Relaxed point defects in Zn2PbO4 (P4122)

Each is one defect in a periodic cell, named by the atoms that it adds and removes. Nearby atoms may have rearranged, and its site needn't be the most stable one. Unless it was free, the lattice is the bulk crystal's, which may come from another functional.

Li in place of one Zn atom (LiO64Pb16Zn31, charge +1), loosely relaxed in r2SCAN+rVV10:
112
Lattice="6.2251 6.2251 -8.7634 6.2251 -6.2251 -8.7634 -6.2251 6.2251 -8.7634" pbc="T T T"
O 6.177 4.778 -24.024
O 4.677 6.245 -22.081
O 4.666 3.252 -21.89
O 7.724 3.305 -21.926
Pb 3.099 4.78 -21.86
Zn 6.214 4.909 -21.94
Zn 4.64 7.805 -20.851
O 6.168 4.734 -19.84
Pb 7.583 3.13 -19.747
O 2.882 4.601 -19.65
O 2.971 7.72 -19.716
O 6.188 1.519 -19.616
O 2.908 1.564 -19.613
Zn 4.619 4.615 -18.603
Pb 9.376 1.428 -17.614
O 7.75 2.969 -17.567
O 1.516 6.194 -17.598
Zn 6.24 1.358 -17.535
O 4.592 2.931 -17.503
Zn -0.003 7.593 -17.515
Pb 3.122 7.617 -17.529
O 1.53 9.159 -17.534
O 4.759 -0.053 -17.421
O 10.905 -0.029 -17.412
Pb 3.102 1.27 -17.449
O 4.709 6.195 -17.43
O 1.357 2.816 -16.919
Zn 1.559 10.837 -16.427
Zn 1.594 4.791 -16.257
O 0.589 2.018 -15.892
Pb -1.386 3.187 -15.456
Zn 10.861 -0.108 -15.418
O 6.312 1.523 -15.447
O 9.59 1.542 -15.387
O 0.011 7.752 -15.417
O 3.251 -1.545 -15.338
Zn 4.948 0.004 -15.311
O 3.399 1.471 -15.3
Pb 4.875 3.113 -15.338
O 3.302 4.703 -15.287
Zn 4.867 6.227 -15.332
Zn -1.433 6.276 -15.309
O 3.261 7.754 -15.343
Pb -1.401 9.328 -15.315
O 6.253 -1.528 -15.233
O 6.26 4.717 -15.24
O -0.036 4.805 -15.197
Zn 7.876 1.562 -14.244
Zn 1.79 1.65 -14.19
Zn 1.591 7.826 -14.229
O -1.489 3.214 -13.265
O 4.69 -2.946 -13.155
Pb 3.103 -1.381 -13.175
O 4.73 0.001 -13.218
O 4.712 3.262 -13.157
Pb -3.103 4.791 -13.152
O -1.547 6.247 -13.206
O 4.742 6.248 -13.239
O 7.733 -2.997 -13.113
Zn 6.225 -1.384 -13.142
O 1.501 0.063 -13.103
O 7.786 3.231 -13.143
O 1.558 3.295 -13.148
Zn -0.004 4.886 -13.142
Pb 3.148 4.85 -13.108
Zn 6.244 4.854 -13.14
O 7.759 -0.011 -13.039
O 1.528 6.247 -13.049
Zn 4.657 1.591 -12.044
Zn -1.634 7.805 -12.009
O -0.016 4.71 -11.074
O 6.212 4.677 -11.051
Pb 7.524 -3.183 -10.97
O 2.917 -1.499 -11
O 6.206 -1.533 -11.016
Zn 1.356 0.012 -10.969
O 2.96 1.544 -10.963
Pb 1.393 3.116 -10.967
Pb 7.629 3.088 -10.955
O -3.238 4.646 -10.977
Zn 1.358 6.233 -10.962
O 2.937 7.786 -11.003
Zn 7.59 -0.025 -10.933
O -0.02 1.519 -10.885
O 2.964 4.695 -10.949
O 6.223 1.489 -10.847
Zn 4.578 -1.53 -9.88
Zn -1.572 4.61 -9.861
Zn 4.642 4.631 -9.843
Li 6.161 -5.121 -8.911
O 1.512 -0.001 -8.88
O -4.706 6.15 -8.879
O 1.544 6.231 -8.876
O 4.652 -3.202 -8.807
Zn -0.006 1.364 -8.776
Pb 3.102 1.418 -8.772
O -1.525 2.944 -8.756
O 1.522 2.967 -8.789
O 4.696 0.008 -8.662
O 4.691 2.964 -8.736
Zn 1.586 -1.576 -7.699
Zn 1.572 4.645 -7.7
O 0.009 1.513 -6.675
O 3.246 -1.514 -6.577
O 3.25 1.536 -6.579
Pb -1.402 3.112 -6.577
O 3.206 4.636 -6.533
Zn 1.571 1.553 -5.473
O 1.536 -0.004 -4.256
Zn -1.593 1.602 -3.31
Zn 1.359 -0.038 -2.169
O -0.043 1.464 -2.086

Li in place of one Zn atom (LiO64Pb16Zn31, atomic moments summing to 0.8 μB), loosely relaxed in r2SCAN+rVV10:
112
Lattice="6.2251 6.2251 -8.7634 6.2251 -6.2251 -8.7634 -6.2251 6.2251 -8.7634" pbc="T T T"
Zn 5.023 6.251 -24.047
O 6.252 4.648 -23.859
O 4.726 6.248 -21.971
O 4.644 3.249 -21.87
O 7.768 3.236 -21.864
Zn 6.206 4.837 -21.823
O 6.211 4.715 -19.778
Pb 7.619 3.118 -19.691
O 2.933 4.684 -19.74
O 2.971 7.756 -19.723
O 6.21 1.504 -19.586
Zn 4.607 4.642 -18.628
O 1.512 3.008 -17.553
O 1.507 6.212 -17.635
O 1.517 9.167 -17.563
Zn 6.227 1.347 -17.526
Pb 3.044 1.472 -17.519
Pb 9.415 1.467 -17.535
O 4.667 2.962 -17.531
O 7.789 2.958 -17.522
Zn 0.002 7.599 -17.526
Pb 3.104 7.619 -17.54
O 4.63 0.007 -17.445
O 4.701 6.213 -17.437
Zn 1.593 4.66 -16.424
Zn 1.503 10.74 -16.362
O 6.243 1.504 -15.466
O 3.21 -1.525 -15.362
O 9.559 -1.474 -15.373
Zn 4.816 0.015 -15.351
O 9.579 1.473 -15.357
O 0.066 1.553 -15.398
Pb 4.838 3.119 -15.361
O 0.016 7.741 -15.419
O 3.249 7.772 -15.358
O 6.22 -1.486 -15.282
O 3.24 1.527 -15.346
Pb -1.336 3.121 -15.31
O 3.268 4.693 -15.327
O 6.244 4.716 -15.277
Zn -1.357 6.222 -15.328
Zn 4.843 6.233 -15.349
Pb -1.41 9.321 -15.291
O 0.044 4.744 -15.203
Zn 7.841 1.581 -14.293
Zn 1.592 1.6 -14.184
Zn 1.587 7.799 -14.224
O 4.687 0.016 -13.275
O 4.718 6.236 -13.273
O 4.681 -2.944 -13.196
O 7.749 -2.928 -13.177
Pb 3.096 -1.404 -13.151
Pb 9.337 -1.365 -13.16
Zn 6.213 -1.343 -13.183
O 4.686 3.237 -13.19
O 7.809 3.249 -13.182
Zn 6.249 4.838 -13.23
O -1.505 6.257 -13.213
O 7.733 0.032 -13.076
O -1.52 3.298 -13.114
O 1.548 3.281 -13.094
Pb 3.133 4.822 -13.134
Pb -3.109 4.858 -13.129
Zn 0.015 4.881 -13.109
O 1.511 0.011 -13.017
O 1.541 6.241 -13.016
Zn 4.642 1.574 -12.066
Zn -1.559 1.606 -12.036
Zn -1.612 7.806 -11.996
O 6.201 4.648 -11.194
O 6.183 -1.481 -11.089
Pb 7.563 -3.103 -10.982
O 2.961 -1.531 -10.961
Zn 7.584 -0.003 -10.962
Pb 7.639 3.094 -10.999
O 0.007 4.738 -11.009
O 6.163 -4.672 -10.891
Zn 1.386 0.009 -10.941
O 2.979 1.547 -10.934
O 6.211 1.515 -10.87
Pb 1.412 3.129 -10.919
O 3.018 4.7 -10.926
O -3.331 4.751 -10.916
Zn 1.411 6.239 -10.939
O -3.352 7.697 -10.93
O 2.986 7.752 -10.948
O 0.007 1.525 -10.837
Zn 4.636 -1.566 -9.865
Zn 4.726 4.516 -9.927
Zn -1.609 4.648 -9.874
O 1.527 -0.012 -8.853
Li 6.227 -4.566 -8.765
Zn 0.002 1.357 -8.763
Pb 3.123 1.394 -8.754
O -1.55 2.971 -8.778
O -5.457 5.981 -8.841
O 1.593 6.23 -8.845
O 4.719 -3.215 -8.737
O 4.721 -0.012 -8.654
O 4.711 2.943 -8.727
O 1.553 2.97 -8.747
O 5.466 5.981 -8.684
Zn 1.623 -1.585 -7.664
Zn 1.612 4.648 -7.653
O -0.004 1.525 -6.69
O 3.257 1.532 -6.568
Pb -1.409 3.13 -6.606
O 3.295 -1.54 -6.549
Zn 1.562 1.605 -5.492
O 1.503 0.024 -4.318
Zn -1.59 1.599 -3.342
Zn 1.207 0.025 -2.242

Li in place of one Zn atom (LiO160Pb40Zn79, charge -1), relaxed in r2SCAN+rVV10:
280
Lattice="6.2251 12.4502 -8.7634 6.2251 12.4502 8.7634 12.4502 -6.2251 -8.7634" pbc="T T T"
Zn 17.373 6.236 -15.382
O 18.715 7.735 -15.412
O 15.731 7.76 -15.359
O 17.171 6.234 -13.254
O 17.141 3.258 -13.152
Pb 15.569 4.839 -13.161
O 17.154 9.489 -13.173
O 13.968 6.245 -13.055
O 13.98 9.483 -13.144
O 20.218 9.493 -13.125
Zn 18.673 11.079 -13.148
Zn 17.096 7.814 -12.074
O 12.438 4.714 -11.058
O 18.662 10.938 -11.05
Zn 13.814 -0.005 -10.952
Pb 13.852 3.115 -10.964
O 15.414 4.695 -10.972
Zn 13.821 6.226 -10.961
O 15.416 7.761 -10.953
Pb 13.845 9.339 -10.963
Pb 20.071 9.337 -10.951
O 12.434 10.936 -11.05
O 15.413 10.915 -10.974
Zn 20.042 12.45 -10.953
O 12.438 1.522 -10.859
O 15.413 1.536 -10.947
O 12.437 7.738 -10.858
O 18.66 7.739 -10.857
O 18.661 13.966 -10.856
O 21.637 13.98 -10.945
Zn 10.87 4.64 -9.862
Zn 17.088 4.636 -9.864
Zn 10.858 10.877 -9.85
Zn 17.085 10.87 -9.866
O 13.962 0.001 -8.859
O 13.965 6.213 -8.866
O 7.73 12.407 -8.87
O 13.956 12.439 -8.865
O 20.189 12.436 -8.859
Li 12.447 -4.907 -8.769
Zn 12.452 1.379 -8.764
Pb 15.565 1.396 -8.766
O 10.914 2.969 -8.752
O 13.986 2.967 -8.779
Pb 9.337 7.62 -8.765
Zn 12.451 7.594 -8.765
Pb 15.564 7.623 -8.772
Zn 18.675 7.592 -8.764
O 7.757 9.174 -8.771
O 10.917 9.186 -8.754
O 13.984 9.188 -8.778
O 17.142 9.19 -8.759
Zn 12.422 13.816 -8.773
Pb 15.554 13.848 -8.761
Zn 18.675 13.822 -8.764
Pb 21.79 13.845 -8.762
O 17.138 15.413 -8.757
O 20.209 15.412 -8.774
O 10.938 0.002 -8.669
O 10.936 6.212 -8.665
O 17.16 6.21 -8.669
O 10.914 12.446 -8.659
O 17.157 12.441 -8.669
Zn 14.046 -1.579 -7.668
Zn 7.805 4.639 -7.664
Zn 14.029 4.64 -7.672
Zn 7.81 10.874 -7.683
Zn 14.03 10.866 -7.674
Zn 20.262 10.865 -7.661
Zn 20.272 17.105 -7.681
O 12.461 1.518 -6.67
O 6.235 7.73 -6.666
O 12.463 7.74 -6.671
O 18.688 7.739 -6.671
O 12.465 13.965 -6.673
O 18.689 13.963 -6.673
Pb 11.104 -3.131 -6.618
O 9.505 -1.538 -6.574
Zn 11.08 -0.009 -6.576
O 9.484 1.538 -6.579
O 15.713 1.535 -6.583
Pb 11.051 3.112 -6.569
O 9.484 4.691 -6.561
O 15.709 4.687 -6.569
Zn 11.077 6.227 -6.57
Zn 17.305 6.223 -6.579
O 9.488 7.755 -6.581
O 15.708 7.76 -6.589
Pb 4.83 9.337 -6.574
Pb 11.053 9.34 -6.572
Pb 17.277 9.337 -6.576
O 9.488 10.909 -6.559
O 15.709 10.918 -6.571
Zn 17.304 12.448 -6.576
Zn 11.078 12.454 -6.575
O 9.494 13.981 -6.556
O 15.713 13.988 -6.582
O 21.938 13.978 -6.58
Pb 11.047 15.56 -6.581
Pb 17.285 15.564 -6.576
O 15.716 17.142 -6.565
O 21.938 17.125 -6.567
Zn 17.311 18.678 -6.573
O 12.478 -1.497 -6.47
O 6.235 4.707 -6.469
O 12.459 4.713 -6.475
O 6.256 10.913 -6.462
O 12.463 10.938 -6.475
O 18.685 10.936 -6.477
O 12.465 17.158 -6.474
O 18.694 17.163 -6.482
Zn 7.808 1.58 -5.473
Zn 14.035 1.581 -5.478
Zn 7.809 7.805 -5.478
Zn 14.036 7.812 -5.474
Zn 7.802 14.035 -5.467
Zn 14.03 14.038 -5.481
Zn 20.263 14.033 -5.477
Zn 20.29 20.261 -5.503
O 10.934 0.013 -4.481
O 4.699 6.227 -4.472
O 10.932 6.236 -4.479
O 17.156 6.234 -4.497
O 10.939 12.461 -4.475
O 17.157 12.466 -4.487
O 10.94 18.69 -4.476
O 17.163 18.688 -4.481
Zn 6.227 -1.363 -4.382
Pb 9.345 -1.417 -4.404
O 4.689 3.256 -4.381
O 7.755 3.261 -4.371
O 10.914 3.263 -4.387
O 13.981 3.261 -4.376
O 17.138 3.257 -4.397
Pb 9.333 4.826 -4.378
Pb 15.562 4.827 -4.384
Zn 6.214 4.853 -4.374
Zn 12.451 4.856 -4.382
O 7.763 9.479 -4.367
O 10.917 9.486 -4.389
O 13.976 9.491 -4.374
O 17.13 9.493 -4.401
O 20.193 9.488 -4.354
Zn 6.227 11.08 -4.381
Pb 9.339 11.051 -4.38
Zn 12.45 11.083 -4.379
Pb 15.557 11.055 -4.387
Zn 18.673 11.079 -4.379
O 10.923 15.715 -4.391
O 13.987 15.713 -4.372
O 17.144 15.713 -4.393
O 20.21 15.718 -4.379
Pb 9.342 17.28 -4.377
Zn 12.449 17.301 -4.382
Pb 15.566 17.278 -4.382
Zn 18.684 17.309 -4.389
O 7.749 0.005 -4.286
O 13.966 0.015 -4.278
O 7.733 6.234 -4.279
O 13.961 6.235 -4.288
O 7.745 12.458 -4.268
O 13.962 12.468 -4.285
O 20.187 12.465 -4.284
O 13.965 18.685 -4.286
Zn 4.61 1.582 -3.26
Zn 10.861 1.578 -3.288
Zn 4.638 7.807 -3.288
Zn 10.867 7.81 -3.286
Zn 17.096 7.808 -3.296
Zn 10.868 14.037 -3.288
Zn 17.091 14.032 -3.289
Zn 10.866 20.262 -3.282
Zn 17.09 20.265 -3.29
O 6.202 4.71 -2.28
O 12.437 4.711 -2.291
O 6.214 10.934 -2.286
O 12.436 10.934 -2.287
O 18.646 10.954 -2.294
O 12.439 17.16 -2.286
Zn 7.6 -0.004 -2.196
O 2.943 1.533 -2.169
O 9.185 1.537 -2.181
Pb 7.611 3.11 -2.188
Pb 13.849 3.113 -2.192
O 2.941 4.688 -2.191
O 9.183 4.689 -2.196
O 15.414 4.683 -2.206
Zn 7.589 6.222 -2.186
Zn 13.823 6.227 -2.188
O 9.187 7.754 -2.182
O 15.405 7.755 -2.208
Pb 7.622 9.335 -2.189
Pb 13.85 9.335 -2.185
O 9.19 10.911 -2.195
O 15.402 10.928 -2.208
Zn 7.596 12.449 -2.188
Zn 13.821 12.446 -2.188
O 9.191 13.986 -2.176
O 15.413 13.987 -2.182
Pb 13.848 15.562 -2.19
O 9.19 17.142 -2.193
O 15.414 17.14 -2.2
Zn 13.822 18.677 -2.193
O 15.413 20.202 -2.185
Pb 13.848 21.788 -2.19
O 6.211 1.507 -2.099
O 6.211 7.738 -2.091
O 12.434 7.738 -2.093
O 18.635 7.733 -2.115
Pb 20.02 9.319 -2.145
O 12.438 13.963 -2.09
O 12.44 20.185 -2.093
Zn 4.614 4.622 -1.09
Zn 10.867 4.641 -1.097
Zn 17.095 4.65 -1.08
Zn 10.867 10.863 -1.09
Zn 17.077 10.874 -1.095
Zn 10.867 17.087 -1.091
O 7.746 6.212 -0.096
O 13.987 6.223 -0.107
O 7.739 12.434 -0.097
O 13.964 12.434 -0.094
O 13.966 18.656 -0.098
Pb 3.043 1.388 0.026
O 4.68 2.947 0.011
O 1.56 3.002 0.007
O 7.754 2.963 -0.008
Zn 6.228 7.588 0.001
Pb 9.349 7.62 -0.002
Zn 12.479 7.593 0.007
Pb 15.632 7.615 -0.027
O 4.694 9.186 0.006
O 7.764 9.183 -0.007
O 10.921 9.188 0.013
O 13.995 9.172 -0.014
O 17.117 9.227 -0.009
Pb 9.335 13.847 0.006
Zn 12.448 13.816 0.004
Pb 15.561 13.847 0.003
O 7.757 15.413 -0.006
O 10.916 15.41 0.017
O 13.982 15.412 -0.007
Zn 12.451 20.038 0.002
O 10.92 21.625 0.008
O 4.711 6.208 0.096
O 10.948 6.213 0.097
O 17.171 6.185 0.105
O 10.934 12.437 0.102
O 10.935 18.656 0.105
Zn 7.81 4.64 1.096
Zn 14.051 10.845 1.089
Zn 7.818 10.861 1.097
O 6.24 7.736 2.091
O 12.466 7.74 2.097
O 12.462 13.964 2.095
O 3.272 4.703 2.208
Zn 4.859 6.222 2.191
O 9.493 7.758 2.181
Pb 4.829 9.336 2.189
Pb 11.06 9.34 2.196
O 9.492 10.917 2.205
Zn 11.083 12.448 2.195
O 9.481 13.983 2.189
Pb 11.048 15.559 2.203
O 9.483 17.136 2.211
Zn 11.073 18.672 2.203
O 6.239 10.933 2.284
O 12.471 10.937 2.285
Zn 7.814 7.808 3.284
Zn 7.802 14.039 3.31
O 10.936 12.468 4.288
O 7.761 9.483 4.387
O 10.918 9.493 4.375
Zn 6.225 11.081 4.38
Pb 9.334 11.063 4.393
Pb 9.324 17.26 4.402
O 7.732 12.458 4.488
O 6.197 10.914 6.46
O 9.19 10.899 6.563
Zn 7.531 12.461 6.616
